Relaxed surfaces of Rb3AuSi4 (Pmmn)

Miller indices refer to the conventional cell with roughly a = 6.9 Å, b = 12.6 Å, c = 6.0 Å. A slab's termination, or an adsorbate's site, needn't be the most stable one. Unless it was free, the lattice is the bulk crystal's, which may come from another functional.

A (010) slab (2 Au, 6 Rb and 8 Si atoms), relaxed in r2SCAN:
16
Lattice="5.9307 0 0 0 6.9468 0 0 0 28.7955" pbc="T T F"
Rb 2.109 5.21 8.179
Si 4.892 5.21 10.007
Rb 0.245 1.737 10.977
Si 3.317 3.924 11.259
Au 1.129 5.21 11.315
Si 3.317 6.496 11.259
Si 4.869 5.21 12.547
Rb 3.949 1.737 14.128
Rb 1.982 5.21 14.667
Si 1.062 1.737 16.248
Si 2.614 0.451 17.536
Au 4.802 1.737 17.48
Si 2.614 3.023 17.536
Rb 5.686 5.21 17.818
Si 1.038 1.737 18.789
Rb 3.822 1.737 20.617

A (010) slab with H added as an adsorbate (2 Au, 1 H, 6 Rb and 8 Si atoms, net moment 0.7 μB), relaxed in r2SCAN with the first 10 atoms held:
17
Lattice="5.9307 0 0 0 6.9468 0 0 0 28.7955" pbc="T T F"
Rb 2.109 5.21 6.929
Si 4.892 5.21 8.757
Rb 0.245 1.737 9.727
Si 3.317 3.924 10.009
Si 3.317 6.496 10.009
Au 1.129 5.21 10.065
Si 4.869 5.21 11.297
Rb 3.949 1.737 12.878
Rb 1.982 5.21 13.417
Si 1.062 1.737 14.998
Au 4.779 1.881 16.241
H 2.468 4.595 16.247
Si 2.623 0.385 16.289
Si 2.588 3.017 16.277
Rb 5.614 5.277 16.575
Si 1.036 1.765 17.527
Rb 3.827 1.602 19.424

A (010) slab with H added as an adsorbate (2 Au, 1 H, 6 Rb and 8 Si atoms, net moment 0.3 μB), relaxed in r2SCAN with the first 10 atoms held:
17
Lattice="5.9307 0 0 0 6.9468 0 0 0 28.7955" pbc="T T F"
Rb 2.109 5.21 6.929
Si 4.892 5.21 8.757
Rb 0.245 1.737 9.727
Si 3.317 3.924 10.009
Si 3.317 6.496 10.009
Au 1.129 5.21 10.065
Si 4.869 5.21 11.297
Rb 3.949 1.737 12.878
Rb 1.982 5.21 13.417
Si 1.062 1.737 14.998
Si 2.744 0.499 16.157
Si 2.713 3.051 16.241
Au 4.855 1.752 16.304
Rb 5.713 5.28 16.634
Si 1.023 1.986 17.535
H 1.908 0.46 17.616
Rb 3.796 1.862 19.569

A (010) slab with H added as an adsorbate (2 Au, 1 H, 6 Rb and 8 Si atoms, net moment 1 μB), relaxed in r2SCAN with the first 10 atoms held:
17
Lattice="5.9307 0 0 0 6.9468 0 0 0 28.7955" pbc="T T F"
Rb 2.109 5.21 6.929
Si 4.892 5.21 8.757
Rb 0.245 1.737 9.727
Si 3.317 3.924 10.009
Si 3.317 6.496 10.009
Au 1.129 5.21 10.065
Si 4.869 5.21 11.297
Rb 3.949 1.737 12.878
Rb 1.982 5.21 13.417
Si 1.062 1.737 14.998
Si 2.603 0.457 16.382
Au 4.805 1.739 16.388
Si 2.603 3.02 16.378
Rb 5.65 5.213 16.546
Si 1.031 1.741 17.576
H 1.012 1.743 19.17
Rb 3.819 1.74 19.548
